Relaxed surfaces of Ba7Sr6HgO28 (P1)

Miller indices refer to the conventional cell with roughly a = 7.5 Å, b = 10.0 Å, c = 10.1 Å, alpha = 61.3°, beta = 79.2°, gamma = 89.6°. A slab's termination, or an adsorbate's site, needn't be the most stable one. Unless it was free, the lattice is the bulk crystal's, which may come from another functional.

A (02-1) slab (28 Ba, 4 Hg, 112 O and 24 Sr atoms), relaxed in r2SCAN with the first 84 atoms held:
168
Lattice="7.5233 0 0 3.6624 26.2968 0 0 0 27.343" pbc="T T F"
O 1.894 5.658 11.227
O 9.326 20.637 11.21
O 1.644 1.667 11.331
O 5.613 5.699 11.264
O 5.704 16.971 11.327
O 9.251 17.044 11.292
O 5.651 20.617 11.343
O 5.498 24.414 11.284
O 9.42 24.5 11.323
O 5.333 2.235 11.39
O 2.136 9.871 11.415
O 5.967 9.199 11.532
O 5.294 12.757 11.45
O 9.026 13.447 11.463
Ba 3.774 0.117 11.979
Ba 7.53 3.69 11.971
Sr 3.715 4.022 12.014
Sr 7.51 7.31 12.019
Ba 3.747 7.719 12.034
Ba 3.707 14.96 12.033
Sr 7.496 15.315 12.037
Sr 7.498 18.893 11.995
Ba 3.687 22.466 12.048
Sr 3.733 26.155 12.037
Sr 7.496 11.295 12.064
Ba 3.728 18.784 12.071
Ba 7.461 22.57 12.083
Hg 3.704 11.311 12.187
O 5.938 1.618 12.597
O 2.142 2.17 12.644
O 1.512 9.195 12.573
O 5.942 13.444 12.582
O 1.88 5.713 12.707
O 5.623 5.659 12.735
O 9.274 20.604 12.703
O 5.42 9.766 12.787
O 1.984 12.909 12.755
O 9.264 16.997 12.767
O 5.781 17.094 12.808
O 5.656 20.643 12.823
O 9.408 24.443 12.791
O 5.496 24.459 12.768
O 3.765 3.732 14.52
O 7.519 15.05 14.537
O 0.143 0.066 14.637
O 3.69 0.139 14.602
O 7.46 7.509 14.595
O 3.859 7.596 14.633
O 7.268 11.059 14.641
O 3.715 15.091 14.574
O 7.613 3.713 14.653
O 3.435 11.627 14.7
O 7.761 19.263 14.725
O 4.068 18.591 14.842
O 3.395 22.149 14.761
O 7.128 22.839 14.773
Sr 1.937 1.988 15.305
Sr 5.695 9.251 15.347
Ba 1.876 9.509 15.289
Ba 5.632 13.083 15.281
Sr 9.34 13.414 15.324
Sr 5.611 16.702 15.329
Ba 9.372 17.112 15.344
Ba 9.332 24.352 15.343
Sr 5.598 24.708 15.347
Ba 5.691 1.879 15.381
Ba 5.65 5.561 15.358
Ba 1.9 5.666 15.393
Sr 5.597 20.688 15.374
Hg 9.329 20.704 15.498
O 4.039 11.01 15.907
O 7.137 18.587 15.883
O 4.043 22.836 15.892
O 3.713 3.699 16.013
O 7.767 11.562 15.955
O 3.725 15.052 16.045
O 7.505 15.105 16.017
O 3.703 0.092 16.077
O 0.22 0.189 16.118
O 7.618 3.739 16.133
O 3.847 7.538 16.102
O 7.458 7.555 16.078
O 3.522 19.158 16.097
O 7.609 22.301 16.065
O 3.644 22.599 7.917
O 7.422 22.646 7.928
O 3.619 7.638 7.96
O 3.682 11.249 7.957
O 7.594 11.205 8.024
O 7.436 15.027 8.05
O 3.858 15.142 7.983
O 7.226 18.598 7.979
O 3.314 4.032 8.094
O 7.559 7.504 8.101
O 3.355 19.155 8.126
O 4.058 0.549 8.189
O 7.151 3.318 8.182
O 4.079 26.112 8.155
Ba 5.537 20.591 8.623
Ba 5.507 5.516 8.681
Ba 5.603 13.072 8.711
Ba 9.38 17.026 8.663
Ba 9.368 24.628 8.658
Sr 1.856 1.926 8.822
Hg 5.616 1.922 8.816
Sr 1.871 5.921 8.821
Ba 5.651 9.387 8.789
Sr 1.902 9.509 8.82
Ba 1.861 13.174 8.793
Sr 9.238 20.938 8.77
Sr 5.515 24.21 8.831
Sr 5.691 16.759 8.854
O 7.763 4.045 9.301
O 3.978 18.537 9.335
O 7.134 26.095 9.306
O 3.672 7.598 9.45
O 7.626 19.004 9.367
O 3.625 22.554 9.409
O 7.444 22.628 9.423
O 7.442 0.23 9.499
O 3.722 3.668 9.483
O 3.686 11.225 9.463
O 7.564 11.268 9.515
O 7.414 15.03 9.541
O 3.819 15.052 9.467
O 7.703 7.729 9.573
O 5.776 9.482 17.849
O 1.875 13.127 17.843
O 5.609 16.917 17.844
O 5.554 24.46 17.848
O 1.799 9.488 17.929
O 5.714 13.109 17.946
O 5.517 20.631 17.906
O 9.23 24.474 17.914
O 2.079 2.241 17.976
O 5.781 5.643 18.023
O 9.525 16.999 17.952
O 9.037 21.028 17.99
O 5.905 1.727 18.102
O 1.715 5.871 18.102
Sr 7.528 7.723 18.538
Sr 7.544 11.317 18.514
Sr 7.314 22.756 18.521
Sr 3.643 26.082 18.525
Sr 7.6 3.809 18.598
Ba 3.779 11.231 18.644
Sr 3.884 18.681 18.556
Ba 7.55 18.881 18.613
Ba 3.662 22.486 18.619
Ba 3.675 0.221 18.687
Ba 3.903 7.457 18.703
Ba 3.779 14.991 18.671
Ba 7.552 15.056 18.653
Hg 3.845 3.827 18.865
O 9.694 20.367 19.142
O 1.447 1.654 19.194
O 5.402 2.439 19.28
O 2.316 5.251 19.286
O 5.818 9.501 19.341
O 9.343 13.073 19.333
O 5.609 16.973 19.334
O 5.526 24.461 19.34
O 1.825 9.352 19.417
O 5.74 13.119 19.438
O 9.505 16.948 19.439
O 5.763 20.828 19.366
O 9.276 24.472 19.403
O 6.117 5.896 19.456

A (01-1) slab (21 Ba, 3 Hg, 84 O and 18 Sr atoms), relaxed in r2SCAN with the first 58 atoms held:
126
Lattice="7.5233 0 0 -1.9625 17.2257 0 0 0 31.3766" pbc="T T F"
O -1.621 16.504 12.349
O 2.072 17.186 12.364
Sr -0.078 14.556 12.464
Ba 3.683 14.955 12.558
O 1.816 12.857 12.833
O 5.559 12.799 12.85
O 7.192 2.785 12.953
O 3.402 3.46 13.098
Sr 1.871 1.233 13.274
Hg 5.603 1.225 13.399
O 1.448 16.299 13.37
O 0.079 6.945 13.642
O 3.626 7.023 13.621
O 5.356 16.819 13.69
Ba 5.605 4.836 13.948
Sr 1.871 5.184 14.02
O 0.317 3.242 14.195
O 3.701 10.564 14.232
O 3.882 2.684 14.263
O 0.026 10.52 14.358
Ba 5.627 8.581 14.721
Sr 1.873 8.702 14.667
O -0.127 14.257 15.03
O 3.639 6.694 15.06
O 0.156 6.78 15.119
O 3.795 14.335 15.084
Ba 5.586 12.198 15.406
Ba 1.836 12.294 15.459
O 3.649 10.245 15.69
O 1.644 0.506 15.758
O 0.031 10.261 15.816
O 5.333 1.052 15.925
Sr 5.631 15.821 16.103
Ba 1.811 16.086 16.096
O 1.894 4.442 16.423
O 5.613 4.476 16.467
O -0.129 14.016 16.495
O 3.783 13.996 16.515
Ba 0.007 2.369 16.775
Sr 3.715 2.686 16.881
O 5.938 0.214 16.991
O 2.142 0.747 17.144
O 5.967 7.859 17.403
O 2.136 8.541 17.417
Sr -0.014 5.911 17.517
Ba 3.747 6.311 17.611
O 1.88 4.213 17.886
O 5.623 4.154 17.903
O 5.294 11.366 18.006
O 1.503 12.041 18.151
Sr -0.028 9.814 18.327
O 1.512 7.655 18.423
Hg 3.704 9.806 18.452
O 5.42 8.174 18.743
O 5.704 15.526 18.695
O 1.728 15.604 18.675
Ba 3.707 13.417 19.001
Sr -0.027 13.765 19.073
O 0.15 12.28 7.83
O 3.401 12.076 8.198
Sr 1.535 10.305 8.373
O 3.568 15.675 8.531
O -0.329 8.753 8.56
Hg 5.588 9.883 8.661
O -0.002 15.679 8.663
Ba 5.568 13.599 8.865
Sr 1.745 13.903 9.008
O 3.935 11.078 9.149
O 5.552 1.969 9.245
O 1.945 1.938 9.303
O 0.126 12.02 9.305
Ba 7.507 0.051 9.708
Sr 3.77 0.131 9.764
O 5.642 5.683 9.938
O 1.852 5.637 9.954
O 3.577 15.381 9.994
O 0.044 15.426 10.135
Ba -0.035 3.632 10.344
Ba 3.74 3.706 10.407
O 1.68 9.214 10.62
O 5.571 1.686 10.724
Sr -0.005 7.257 10.664
O 1.915 1.688 10.773
Ba 3.746 7.411 11.12
O 5.202 9.663 11.187
O 5.702 5.404 11.399
O 1.742 5.467 11.434
O 1.856 13.092 11.375
O 5.503 13.099 11.403
Ba -0.077 10.978 11.772
Sr 3.624 11.336 11.887
O 5.993 8.709 11.979
O 2.087 9.366 12.044
O 3.764 1.976 19.296
O 2.004 11.243 19.275
O 5.93 11.804 19.264
O 0.109 1.928 19.411
Sr 1.932 0.095 19.699
O -0.018 5.66 20.023
O 3.915 5.725 20.145
O 1.686 15.267 20.105
Ba 3.751 17.127 20.076
O -1.704 15.308 20.151
Ba 5.668 3.614 20.467
Ba 1.939 3.691 20.491
O 3.709 1.683 20.749
O -0.059 9.277 20.787
O 0.132 1.726 20.872
O 3.405 9.577 20.93
Sr 5.801 7.239 21.086
Ba 1.925 7.371 21.158
O -0.069 12.915 21.448
O -0.023 5.409 21.493
O 3.576 12.849 21.509
O 3.9 5.394 21.594
Sr 1.654 11.125 21.798
Ba 5.542 10.894 21.853
O 4.037 8.734 21.966
O 0.057 9.047 22.255
O 0.124 16.926 22.276
Sr 5.455 14.371 22.396
O 3.756 15.94 22.361
Ba 1.795 14.749 22.691
O -0.116 12.627 22.91
O 3.602 12.564 22.966
O -0.5 16.19 23.167

A (01-1) slab (21 Ba, 3 Hg, 84 O and 18 Sr atoms), relaxed in r2SCAN with the first 58 atoms held:
126
Lattice="7.5233 0 0 -1.9625 17.2257 0 0 0 31.3766" pbc="T T F"
O -1.621 16.504 12.349
O 2.072 17.186 12.364
Sr -0.078 14.556 12.464
Ba 3.683 14.955 12.558
O 1.816 12.857 12.833
O 5.559 12.799 12.85
O 7.192 2.785 12.953
O 3.402 3.46 13.098
Sr 1.871 1.233 13.274
Hg 5.603 1.225 13.399
O 1.448 16.299 13.37
O 0.079 6.945 13.642
O 3.626 7.023 13.621
O 5.356 16.819 13.69
Ba 5.605 4.836 13.948
Sr 1.871 5.184 14.02
O 0.317 3.242 14.195
O 3.701 10.564 14.232
O 3.882 2.684 14.263
O 0.026 10.52 14.358
Ba 5.627 8.581 14.721
Sr 1.873 8.702 14.667
O -0.127 14.257 15.03
O 3.639 6.694 15.06
O 0.156 6.78 15.119
O 3.795 14.335 15.084
Ba 5.586 12.198 15.406
Ba 1.836 12.294 15.459
O 3.649 10.245 15.69
O 1.644 0.506 15.758
O 0.031 10.261 15.816
O 5.333 1.052 15.925
Sr 5.631 15.821 16.103
Ba 1.811 16.086 16.096
O 1.894 4.442 16.423
O 5.613 4.476 16.467
O -0.129 14.016 16.495
O 3.783 13.996 16.515
Ba 0.007 2.369 16.775
Sr 3.715 2.686 16.881
O 5.938 0.214 16.991
O 2.142 0.747 17.144
O 5.967 7.859 17.403
O 2.136 8.541 17.417
Sr -0.014 5.911 17.517
Ba 3.747 6.311 17.611
O 1.88 4.213 17.886
O 5.623 4.154 17.903
O 5.294 11.366 18.006
O 1.503 12.041 18.151
Sr -0.028 9.814 18.327
O 1.512 7.655 18.423
Hg 3.704 9.806 18.452
O 5.42 8.174 18.743
O 5.704 15.526 18.695
O 1.728 15.604 18.675
Ba 3.707 13.417 19.001
Sr -0.027 13.765 19.073
O 0.148 12.28 7.832
O 3.399 12.075 8.195
Sr 1.533 10.305 8.373
O 3.566 15.676 8.531
O -0.332 8.754 8.559
Hg 5.586 9.885 8.661
O -0.003 15.678 8.663
Ba 5.567 13.598 8.865
Sr 1.744 13.901 9.008
O 3.933 11.079 9.148
O 5.552 1.969 9.246
O 1.944 1.937 9.302
O 0.125 12.02 9.306
Ba 7.507 0.05 9.708
Sr 3.769 0.13 9.763
O 5.64 5.682 9.938
O 1.85 5.635 9.954
O 3.576 15.38 9.994
O 0.043 15.425 10.135
Ba -0.036 3.631 10.345
Ba 3.739 3.705 10.407
O 1.678 9.213 10.62
O 5.569 1.684 10.724
Sr -0.007 7.256 10.661
O 1.914 1.687 10.773
Ba 3.744 7.411 11.119
O 5.201 9.663 11.187
O 5.701 5.403 11.399
O 1.74 5.467 11.435
O 1.855 13.092 11.375
O 5.501 13.101 11.404
Ba -0.079 10.976 11.772
Sr 3.624 11.336 11.887
O 5.992 8.708 11.977
O 2.086 9.366 12.043
O 3.741 1.964 19.323
O 2.007 11.248 19.275
O 5.933 11.804 19.261
O 0.109 1.938 19.413
Sr 1.925 0.087 19.769
O -0.021 5.668 20.023
O 3.92 5.729 20.144
O 1.661 15.273 20.107
O 5.779 15.277 20.127
Ba 3.737 17.141 20.071
Ba 5.672 3.61 20.475
Ba 1.939 3.704 20.488
O 3.694 1.687 20.783
O -0.051 9.287 20.787
O 0.153 1.721 20.874
O 3.413 9.586 20.925
Sr 5.802 7.25 21.087
Ba 1.93 7.38 21.159
O -0.025 5.418 21.493
O -0.049 12.928 21.45
O 3.613 12.865 21.52
O 3.904 5.404 21.595
Sr 1.676 11.137 21.799
Ba 5.55 10.926 21.859
O 4.041 8.75 21.968
O 0.076 9.064 22.253
O 3.764 15.996 22.307
O -0.257 16.476 22.291
Sr 5.52 14.499 22.427
Ba 1.844 14.721 22.717
O -0.109 12.622 22.9
O 3.639 12.579 22.975
O -0.353 16.075 23.562

A (010) slab (14 Ba, 2 Hg, 56 O and 12 Sr atoms), relaxed in r2SCAN with the first 42 atoms held:
84
Lattice="7.5233 0 0 -1.8984 9.9584 0 0 0 33.1947" pbc="T T F"
O 3.765 6.534 12.869
O 0.09 6.56 13.001
Ba 1.9 8.648 13.049
O 1.834 0.699 13.068
O 5.746 0.691 13.096
Ba 5.65 8.538 13.052
O 3.69 3.173 14.14
O 0.143 3.116 14.198
Sr 1.937 5.15 14.19
Ba 5.691 5.073 14.297
O 3.713 7 14.288
O 0.095 7.077 14.388
Sr 1.935 1.79 15.418
Ba 5.669 1.454 15.532
O 3.703 3.619 15.547
O 1.567 9.795 15.497
O 0.22 3.724 15.554
O 5.358 9.14 15.715
O 0.381 0.206 16.554
O 2.2 6.407 16.641
Sr 0.036 7.966 16.779
Hg 3.768 8.023 16.891
O 2.048 9.718 16.895
O 6.031 5.812 16.974
O 1.958 2.371 17.864
O 5.677 2.422 17.885
Ba 3.811 4.584 17.94
O 1.576 6.154 17.958
O 5.484 6.764 17.97
Sr 0.051 4.192 18.062
Sr 3.78 1.09 19.15
Ba 0.071 0.763 19.219
O 1.944 2.915 19.241
O 3.499 9.155 19.155
O 5.687 2.874 19.286
O -0.191 8.6 19.288
O 0.001 5.237 20.425
O 3.923 5.331 20.432
Ba 1.94 7.353 20.415
O 0.308 9.511 20.36
O 4.103 8.974 20.499
Sr 5.76 7.129 20.556
O 3.466 0.548 7.987
O 3.891 4.137 8.149
Sr 2.072 2.568 8.227
O 0.247 0.813 8.332
Hg 5.506 3.023 8.363
O -0.368 1.934 9.076
O 1.826 7.252 9.077
O 5.677 7.313 9.059
Ba 3.719 9.367 9.144
O 3.511 1.027 9.403
Sr 0.022 9.062 9.372
Sr 3.742 5.885 10.1
O 1.574 3.537 10.466
Ba -0.003 5.728 10.549
O 5.584 7.735 10.49
O 1.911 7.756 10.484
O 5.406 4.107 10.617
O 2.157 4.418 11.523
O 1.793 0.16 11.692
O 5.792 0.295 11.671
Ba 3.802 2.286 11.714
Sr 0.074 2.083 11.858
O 6.023 3.934 11.941
O 3.878 1.636 21.618
O 0.123 1.654 21.727
O -0.03 5.824 21.762
O 3.966 5.803 21.817
Ba 5.731 3.67 21.873
Ba 1.96 3.846 22.043
Sr 2.007 0.222 22.838
O 5.822 8.225 22.841
O 1.847 8.301 22.882
Ba 5.729 0.167 23.024
O 3.798 2.064 23.033
O 0.152 2.074 23.133
O 1.925 5.255 24.094
Sr 0.138 6.768 24.054
O -1.591 8.776 24.181
O 5.861 4.965 24.297
Ba 3.736 6.68 24.308
O 1.811 8.74 24.298
O 5.892 5.67 25.444

A (010) slab (14 Ba, 2 Hg, 56 O and 12 Sr atoms), relaxed in r2SCAN with the first 42 atoms held:
84
Lattice="7.5233 0 0 -1.8984 9.9584 0 0 0 33.1947" pbc="T T F"
O 3.765 6.534 12.869
O 0.09 6.56 13.001
Ba 1.9 8.648 13.049
O 1.834 0.699 13.068
O 5.746 0.691 13.096
Ba 5.65 8.538 13.052
O 3.69 3.173 14.14
O 0.143 3.116 14.198
Sr 1.937 5.15 14.19
Ba 5.691 5.073 14.297
O 3.713 7 14.288
O 0.095 7.077 14.388
Sr 1.935 1.79 15.418
Ba 5.669 1.454 15.532
O 3.703 3.619 15.547
O 1.567 9.795 15.497
O 0.22 3.724 15.554
O 5.358 9.14 15.715
O 0.381 0.206 16.554
O 2.2 6.407 16.641
Sr 0.036 7.966 16.779
Hg 3.768 8.023 16.891
O 2.048 9.718 16.895
O 6.031 5.812 16.974
O 1.958 2.371 17.864
O 5.677 2.422 17.885
Ba 3.811 4.584 17.94
O 1.576 6.154 17.958
O 5.484 6.764 17.97
Sr 0.051 4.192 18.062
Sr 3.78 1.09 19.15
Ba 0.071 0.763 19.219
O 1.944 2.915 19.241
O 3.499 9.155 19.155
O 5.687 2.874 19.286
O -0.191 8.6 19.288
O 0.001 5.237 20.425
O 3.923 5.331 20.432
Ba 1.94 7.353 20.415
O 0.308 9.511 20.36
O 4.103 8.974 20.499
Sr 5.76 7.129 20.556
O 3.467 0.549 7.986
O 3.893 4.14 8.15
Sr 2.073 2.571 8.227
O 0.249 0.816 8.329
Hg 5.507 3.025 8.365
O -0.367 1.935 9.075
O 1.827 7.254 9.076
O 5.678 7.316 9.058
Ba 3.721 9.37 9.144
O 3.514 1.03 9.402
Sr 0.024 9.064 9.372
Sr 3.743 5.886 10.099
O 1.575 3.538 10.466
Ba -0.002 5.729 10.549
O 5.586 7.737 10.489
O 1.913 7.758 10.482
O 5.407 4.108 10.617
O 2.157 4.42 11.521
O 1.795 0.162 11.691
O 5.793 0.296 11.67
Ba 3.804 2.287 11.715
Sr 0.075 2.084 11.859
O 6.025 3.935 11.941
O 3.872 1.629 21.62
O 0.124 1.656 21.722
O -0.027 5.817 21.763
O 3.969 5.803 21.817
Ba 5.731 3.664 21.866
Ba 1.961 3.851 22.061
Sr 1.995 0.219 22.84
O 5.847 8.239 22.825
O 1.848 8.299 22.887
Ba 5.74 0.166 23.024
O 3.8 2.056 23.034
O 0.153 2.077 23.129
O 1.929 5.272 24.093
Sr 0.128 6.763 24.059
O -1.604 8.766 24.185
O 5.851 4.925 24.275
Ba 3.766 6.684 24.312
O 1.812 8.732 24.299
O 5.914 5.577 25.453
